Relaxed structures from a DFT study of interstitial H near the interface of Al2O3 on GaN(0001)

They can include metastable forms and reference structures, such as a clean host or a free molecule. Learned potentials proposed many of the starting structures, and made any amorphous part.

A periodic cell (Al104Ga150H9N150O158, net moment 1 μB), relaxed in HSE06:
571
Lattice="11.037 11.47 0 -11.92 11.47 0 -0.3313 -0.3754 23.6772" pbc="T T T"
N -3.62 5.496 0.044
N 0.789 10.085 0.044
N -4.059 16.971 0.044
N 0.356 21.561 0.038
N 2.526 4.008 0.065
N -0.527 4.781 0.126
N -3.178 13.93 0.12
N 8.296 13.926 0.117
N 2.081 15.473 0.083
N -0.966 16.258 0.128
N 0.336 1.69 0.194
N 4.748 6.268 0.179
N -4.52 8.556 0.155
N 6.963 8.556 0.154
N -7.573 9.367 0.189
N 3.901 9.364 0.186
N -5.381 11.645 0.241
N 6.094 11.642 0.235
N -0.109 13.157 0.201
N 4.304 17.736 0.169
N 1.679 7.063 0.259
N -1.44 7.831 0.298
N -2.328 10.891 0.285
N 9.158 10.893 0.277
N 1.242 18.533 0.256
N -1.872 19.306 0.288
Ga -8.932 10.631 0.743
Ga 2.541 10.625 0.743
Ga -6.759 12.957 0.677
Ga 4.712 12.952 0.673
Ga -9.761 13.669 0.696
Ga 1.712 13.663 0.708
Ga -4.565 15.212 0.677
Ga 6.908 15.208 0.675
Ga -7.612 15.939 0.749
Ga -1.005 3.007 0.773
Ga 1.224 5.24 0.796
Ga -1.905 6.001 0.804
Ga -4.926 6.752 0.772
Ga 3.477 7.574 0.82
Ga 0.336 8.356 0.839
Ga -5.811 9.831 0.832
Ga 5.665 9.828 0.825
Ga -0.518 11.336 0.803
Ga 7.856 12.199 0.85
Ga -1.446 14.482 0.779
Ga 3.866 15.94 0.751
Ga 0.782 16.714 0.805
Ga -2.344 17.478 0.803
Ga -5.364 18.223 0.775
Ga 3.039 19.045 0.819
Ga -0.098 19.83 0.833
Ga -0.952 22.81 0.798
Ga -2.798 9.087 0.888
Ga 8.686 9.087 0.879
Ga -3.62 12.204 0.858
N 2.11 2.205 2.669
N -0.981 2.974 2.723
N 4.303 4.492 2.712
N 1.224 5.263 2.74
N -4.952 6.79 2.733
N 6.529 6.789 2.733
N -8.94 10.625 2.707
N 2.535 10.623 2.71
N -0.53 11.376 2.746
N 10.952 11.377 2.739
N -6.736 12.915 2.667
N 4.738 12.914 2.663
N 1.665 13.673 2.677
N -1.421 14.445 2.729
N -4.525 15.201 2.678
N 6.948 15.201 2.675
N 3.86 15.962 2.714
N 0.783 16.735 2.747
N -1.871 6.016 2.754
N 3.433 7.564 2.756
N 0.348 8.332 2.774
N -2.76 9.095 2.811
N 8.722 9.094 2.802
N -5.832 9.857 2.768
N 5.645 9.857 2.761
N -3.634 12.165 2.785
N 7.843 12.163 2.776
N -2.309 17.488 2.753
N 2.993 19.035 2.756
N -0.089 19.803 2.767
Ga -8.491 12.409 3.339
Ga 2.986 12.409 3.341
Ga -6.282 14.689 3.332
Ga 5.193 14.687 3.332
Ga 0.351 1.7 3.355
Ga 2.546 3.978 3.358
Ga -0.54 4.752 3.384
Ga -3.643 5.5 3.361
Ga 4.76 6.274 3.356
Ga 1.67 7.043 3.389
Ga -1.428 7.805 3.392
Ga -4.525 8.57 3.411
Ga 6.955 8.571 3.401
Ga -7.612 9.359 3.372
Ga 3.866 9.358 3.368
Ga 0.79 10.114 3.406
Ga -2.303 10.886 3.408
Ga 9.177 10.886 3.394
Ga -5.414 11.658 3.373
Ga 6.062 11.658 3.364
Ga -0.093 13.168 3.367
Ga -3.197 13.957 3.379
Ga 8.28 13.957 3.367
Ga 2.103 15.447 3.364
Ga -0.982 16.222 3.392
Ga -4.081 16.971 3.361
Ga 4.318 17.744 3.359
Ga 1.229 18.516 3.394
Ga -1.864 19.276 3.388
Ga 0.352 21.584 3.399
N 0.342 1.694 5.313
N 2.536 3.982 5.317
N -0.541 4.751 5.338
N -3.636 5.517 5.314
N 4.755 6.29 5.31
N 1.662 7.037 5.336
N -1.427 7.808 5.342
N 6.965 8.588 5.343
N -7.616 9.355 5.323
N 3.865 9.354 5.318
N 9.18 10.882 5.341
N -5.406 11.652 5.323
N 6.071 11.654 5.314
N -8.501 12.405 5.299
N 2.977 12.409 5.3
N -0.102 13.16 5.326
N -3.187 13.939 5.336
N 8.292 13.942 5.323
N -6.281 14.696 5.292
N 5.195 14.695 5.293
N 2.092 15.451 5.322
N -0.983 16.217 5.345
N -4.076 16.986 5.313
N 4.314 17.759 5.313
N 1.218 18.511 5.341
N -1.861 19.278 5.337
N 0.339 21.575 5.342
N -4.514 8.588 5.354
N 0.778 10.105 5.353
N -2.299 10.883 5.357
Ga 4.311 4.5 5.924
Ga 6.527 6.796 5.947
Ga 3.428 7.566 5.948
Ga -6.74 12.92 5.943
Ga 4.738 12.919 5.947
Ga 3.867 15.968 5.928
Ga -0.092 -0.084 5.985
Ga 2.099 2.2 5.968
Ga -0.977 2.965 5.972
Ga 1.22 5.257 5.983
Ga -1.875 6.024 5.966
Ga -4.953 6.795 5.954
Ga 0.339 8.31 5.974
Ga -2.737 9.097 5.989
Ga 8.742 9.093 5.97
Ga -5.849 9.868 5.961
Ga 5.633 9.87 5.952
Ga -8.938 10.627 5.97
Ga 2.548 10.63 5.96
Ga -0.537 11.386 6.007
Ga -3.637 12.151 5.978
Ga 7.843 12.153 5.955
Ga 1.654 13.669 5.981
Ga -1.418 14.431 5.99
Ga -4.52 15.209 5.956
Ga 6.958 15.208 5.95
Ga 0.778 16.729 5.988
Ga -2.315 17.495 5.965
Ga 2.986 19.035 5.951
Ga -0.101 19.79 5.984
N -0.082 -0.096 7.939
N 2.088 2.198 7.928
N -0.97 2.956 7.931
N -4.075 3.742 7.9
N 4.307 4.514 7.869
N -1.879 6.023 7.918
N -4.944 6.816 7.899
N 6.535 6.818 7.892
N -8.059 7.569 7.899
N 3.421 7.574 7.899
N 0.343 8.291 7.924
N -2.716 9.102 7.944
N 8.761 9.094 7.919
N -5.856 9.879 7.907
N 5.632 9.883 7.897
N -8.952 10.625 7.918
N 2.543 10.629 7.906
N -3.639 12.139 7.934
N 7.848 12.144 7.907
N -6.759 12.927 7.887
N 4.724 12.922 7.894
N 1.641 13.666 7.941
N -4.52 15.215 7.907
N 3.862 15.979 7.871
N -2.322 17.495 7.914
N -0.101 19.782 7.937
N 1.21 5.255 7.954
N -0.518 11.365 7.972
N -1.414 14.419 7.951
N 0.767 16.729 7.958
Ga -2.75 2.457 8.535
Ga 2.565 3.977 8.532
Ga -6.718 6.297 8.489
Ga 4.765 6.303 8.486
Ga -4.506 8.621 8.523
Ga 6.976 8.62 8.51
Ga -7.624 9.358 8.537
Ga 3.869 9.364 8.531
Ga 0.807 10.06 8.543
Ga 6.067 11.675 8.542
Ga -3.198 13.926 8.548
Ga -6.298 14.704 8.507
Ga 5.184 14.705 8.504
Ga 2.118 15.445 8.545
Ga 0.334 1.67 8.611
Ga -0.581 4.749 8.576
Ga -3.643 5.528 8.557
Ga 1.675 7.044 8.572
Ga -1.419 7.79 8.585
Ga -10.697 10.084 8.605
Ga -2.287 10.893 8.629
Ga 9.188 10.883 8.57
Ga -5.434 11.674 8.551
Ga -8.506 12.397 8.571
Ga 2.97 12.403 8.582
Ga -1.025 16.221 8.575
Ga -4.085 17.004 8.557
Ga 1.228 18.525 8.571
Ga -1.861 19.262 8.581
Ga -0.106 13.133 8.666
N -6.704 6.314 10.413
N 4.78 6.327 10.409
N 6.991 8.676 10.442
N -6.311 14.727 10.44
N 5.18 14.725 10.432
N -2.746 2.465 10.471
N 2.597 3.97 10.491
N -3.671 5.533 10.521
N -1.415 7.758 10.541
N -4.501 8.67 10.455
N -7.642 9.363 10.476
N 3.866 9.38 10.472
N 0.921 9.885 10.51
N 9.211 10.897 10.518
N -5.519 11.725 10.493
N 6.046 11.725 10.485
N -8.546 12.389 10.525
N 2.94 12.4 10.542
N -3.215 13.942 10.487
N 2.148 15.451 10.505
N -1.061 16.253 10.547
N -4.119 17.019 10.521
N -1.859 19.239 10.536
N 0.321 1.639 10.6
N -0.609 4.748 10.553
N 1.706 7.003 10.559
N -10.688 10.023 10.57
N -2.325 10.913 10.58
N -0.124 13.158 10.647
N 1.247 18.504 10.553
H 0.189 10.527 10.768
Ga 1.221 5.197 11.005
Ga -4.552 15.211 11.048
Ga 0.773 16.694 11
Ga -1.014 2.934 11.139
Ga -4.098 3.72 11.053
Ga 4.364 4.568 11.07
Ga -4.975 6.871 11.062
Ga 6.505 6.888 11.073
Ga -7.998 7.578 11.085
Ga 3.493 7.595 11.078
Ga -2.71 9.119 11.107
Ga 8.772 9.124 11.088
Ga -5.871 9.918 11.064
Ga 5.64 9.934 11.053
Ga -1.479 14.458 11.144
Ga 3.922 16.024 11.072
Ga 2.097 2.205 11.155
Ga -8.95 10.604 11.198
Ga 2.575 10.62 11.223
Ga -3.752 12.169 11.176
Ga 7.834 12.153 11.163
Ga -6.834 13.011 11.184
Ga 4.704 12.987 11.151
Ga 1.653 13.69 11.21
Ga -0.109 19.713 11.246
Ga -1.954 6.021 11.275
Ga 0.334 8.172 11.269
Ga -11.995 11.279 11.287
Ga -2.399 17.514 11.272
Ga -1.08 11.769 11.909
H -3.897 12.103 12.714
H 7.878 12.117 12.704
O 1.109 4.98 12.838
O -4.902 7.365 12.832
O 6.588 7.428 12.833
O 0.664 16.532 12.835
O -7.606 7.479 12.888
O 3.899 7.554 12.879
O -2.405 8.933 12.93
O -6.174 9.966 12.881
O 5.344 10.047 12.867
O 4.395 13.329 12.945
O 6.87 14.83 12.875
O -4.623 14.868 12.873
O 4.299 16.208 12.927
O -7.137 16.292 12.91
O -2.833 20.461 12.922
O 1.835 2.389 12.99
O -7.25 13.513 12.968
O -1.07 2.993 13.083
O -2.439 6.125 13.142
O -0.166 10.557 13.076
O -8.92 10.822 13.079
O 2.568 10.826 13.099
O 1.394 13.962 13.054
O -1.55 14.592 13.085
O -2.894 17.634 13.137
O -0.683 22.207 13.089
O 0.225 7.782 13.155
O -0.211 19.347 13.161
Al -3.35 7.651 13.664
Al 5.149 14.738 13.746
Al -3.771 19.175 13.66
Al 0.562 3.517 13.772
Al -6.191 8.355 13.803
Al 5.307 8.444 13.803
Al -6.306 14.828 13.755
Al 0.061 15.102 13.79
Al -2.747 2.911 13.882
Al 4.067 6.12 13.898
Al 0.863 6.331 13.937
Al 4.184 10.972 13.931
Al -3.211 14.406 13.897
Al 3.577 17.517 13.922
Al 0.4 17.874 13.939
Al -7.334 10.851 13.965
Al -0.903 9.126 14.094
Al -1.338 20.705 14.066
Al 1.152 11.037 14.338
Al -10.339 11.16 14.297
Al -8.94 13.832 14.379
Al 2.356 13.849 14.558
O 2.466 6.188 14.731
O -3.248 12.812 14.724
O -4.521 8.609 14.844
O 8.223 12.818 14.763
O -0.725 16.731 14.831
O 1.98 17.671 14.779
O -0.26 5.248 14.864
Al -2.111 5.739 14.922
O 6.99 8.652 14.852
Al -2.583 17.234 14.916
O -7.231 9.389 14.99
O 4.283 9.481 14.967
O -6.367 11.937 14.967
O 5.114 11.966 15.042
O 3.659 15.022 15.007
O -7.75 15.072 14.997
O -6.39 6.836 15.052
O 5.087 6.914 15.067
O -1.844 7.625 15.113
O -2.267 19.116 15.108
O 0.449 0.796 15.194
O -2.516 4.037 15.17
O 0.708 9.518 15.248
O -2.036 10.234 15.189
O 9.471 10.288 15.226
O -8.825 12.193 15.175
O -0.002 12.192 15.158
O 2.622 12.195 15.224
O -5.227 14.449 15.21
O 6.204 14.46 15.232
O -2.941 15.517 15.194
O 0.281 21.118 15.229
O 1.466 3.114 15.288
Al -1.769 11.958 15.336
Al 9.735 12.02 15.379
O 0.872 14.596 15.369
Al -4.88 12.639 15.559
Al 6.601 12.665 15.607
O -3.933 5.962 15.69
O -4.4 17.428 15.666
Al -3.519 9.637 15.913
Al 7.996 9.661 15.938
Al -4.99 7.323 16.125
Al 6.521 7.356 16.123
Al -4.017 4.238 16.282
Al -4.453 15.702 16.297
Al 2.503 6.524 16.463
O -4.21 11.097 16.525
Al -7.401 12.309 16.478
Al 4.076 12.319 16.515
Al 1.962 17.945 16.532
Al 0.699 2.053 16.612
O 7.272 11.103 16.56
Al 0.175 13.403 16.631
Al -0.622 16.508 16.632
Al -0.092 5.189 16.657
Al -7.425 9.143 16.679
Al 4.117 9.198 16.652
Al -7.587 15.422 16.724
Al 3.909 15.417 16.731
O -1.109 1.579 16.798
O 0.784 6.707 16.794
O 2.684 8.219 16.838
O -1.589 12.893 16.81
O -8.92 8.21 16.855
Al 0.953 8.872 16.881
Al 0.541 20.613 16.889
O -1.709 5.848 16.977
Al -1.912 7.62 17.041
O -2.198 17.301 16.958
O 0.304 17.906 16.956
Al -2.287 19.085 17.028
O -3.543 8.295 17.083
O 7.994 8.298 17.08
O -5.76 12.897 17.172
O 5.73 12.924 17.225
O -8.092 13.826 17.286
O 3.38 13.829 17.301
O 3.204 5.211 17.398
O -6.172 8.033 17.353
O 5.367 8.093 17.359
O -0.757 8.89 17.45
O -7.498 10.753 17.448
O -6.006 15.982 17.365
O 5.482 15.986 17.376
O 2.801 16.675 17.421
O -1.135 20.377 17.437
O 0.182 3.678 17.484
O 4.006 10.769 17.484
O -0.493 14.994 17.513
O -2.962 3.842 17.765
O -3.409 15.287 17.776
Al -1.962 2.453 18.024
Al -4.758 11.833 18.049
Al -2.329 13.932 18.004
Al 6.704 11.82 18.079
O 1.069 12.833 18.101
O -10.404 12.902 18.136
O 1.525 9.778 18.455
O -9.917 9.879 18.475
Al -2.414 5.361 18.711
O 8.066 12.636 18.743
O -3.409 12.652 18.728
Al -2.857 16.827 18.697
O -1.814 7.203 19.026
Al -8.603 13.795 18.976
Al 2.85 13.78 18.984
O -2.214 18.693 18.996
Al -6.413 7.676 19.074
Al 5.074 7.691 19.063
Al -1.205 9.32 19.124
Al -1.633 20.789 19.116
O -5.566 10.803 19.232
Al 1.096 11.402 19.169
Al -10.378 11.473 19.207
Al -6.027 16.111 19.191
Al 5.446 16.105 19.203
O 5.92 10.791 19.268
O -0.632 11.024 19.313
O 1.681 15.139 19.345
O -1.064 22.512 19.299
Al 0.337 3.486 19.351
O 2.169 3.682 19.395
O -0.766 4.964 19.445
Al 2.929 5.334 19.378
O -6.831 6.01 19.433
O 4.646 6.019 19.395
O 1.646 6.638 19.438
O -7.734 8.822 19.414
O 3.746 8.813 19.45
O -2.796 10.125 19.383
O 8.698 10.124 19.377
Al 4.101 10.649 19.377
Al -7.384 10.659 19.35
Al -0.142 14.939 19.393
O -1.212 16.432 19.448
Al 2.487 16.781 19.379
O -0.915 2.23 19.457
O -1.357 13.663 19.504
O 1.245 18.118 19.477
O -8.518 12.078 19.6
O 2.941 12.054 19.598
Al 1.502 19.926 19.648
O -3.946 5.192 19.714
Al 1.933 8.439 19.661
Al -2.062 11.976 19.681
Al 9.436 11.989 19.683
O -7.096 14.744 19.676
O 4.357 14.744 19.682
O -4.386 16.678 19.704
Al -0.225 6.669 19.842
Al -0.63 18.138 19.805
O -4.992 8.108 19.944
Al -4.372 9.698 19.874
Al 7.128 9.682 19.875
O 6.495 8.098 19.95
O 0.092 8.492 20.102
O -0.321 19.979 20.073
O -10.337 11.2 21.137
O 1.14 11.159 21.129
O 0.535 3.626 21.301
O 3.048 5.159 21.305
O -7.498 10.624 21.321
O 3.974 10.621 21.333
O 0.091 15.099 21.315
O 2.606 16.591 21.305
O -2.607 12.104 21.415
O 8.888 12.114 21.41
O -5.182 13.574 21.357
O 6.288 13.566 21.35
O 2.031 8.631 21.478
O -9.438 8.663 21.468
O 2.95 13.744 21.544
O 5.36 16.241 21.539
O -6.116 16.254 21.538
O -2.519 3.853 21.588
O -0.716 6.309 21.571
O -4.249 9.763 21.643
O 7.254 9.755 21.642
O -8.504 13.758 21.553
Al -6.675 14.42 21.56
Al 4.792 14.413 21.562
O -2.956 15.334 21.59
O -1.135 17.792 21.551
Al -3.881 5.128 21.657
O -3.471 6.92 21.733
O -6.657 7.643 21.745
Al -8.749 11.93 21.677
Al 2.707 11.915 21.675
Al -4.318 16.603 21.654
O -3.896 18.392 21.73
O -1.88 20.738 21.742
Al 2.239 3.65 21.841
O 4.832 7.642 21.753
O -1.462 9.26 21.759
Al 0.468 9.581 21.773
Al 0.042 21.072 21.768
Al -0.872 4.508 21.919
Al -4.855 8.072 21.894
Al 6.633 8.069 21.896
Al -3.571 13.611 21.911
Al 7.898 13.608 21.912
Al 1.789 15.106 21.871
Al -1.312 15.997 21.922
Al 4.48 5.9 21.999
Al -7.816 9.01 22.012
Al 3.658 8.998 22.006
Al 4.033 17.364 21.983
Al -2.721 10.479 22.142
Al 8.775 10.482 22.135
Al -2.287 18.999 22.139
Al -1.865 7.525 22.152
H -0.018 1.296 22.853
H 1.346 6.718 22.919
H -5.673 11.237 22.9
H 5.797 11.236 22.893
H -0.466 12.762 22.86
H 0.906 18.182 22.916
N -8.825 11.984 23.653
N 2.643 11.98 23.654
N -6.659 14.339 23.658
N 4.811 14.334 23.653
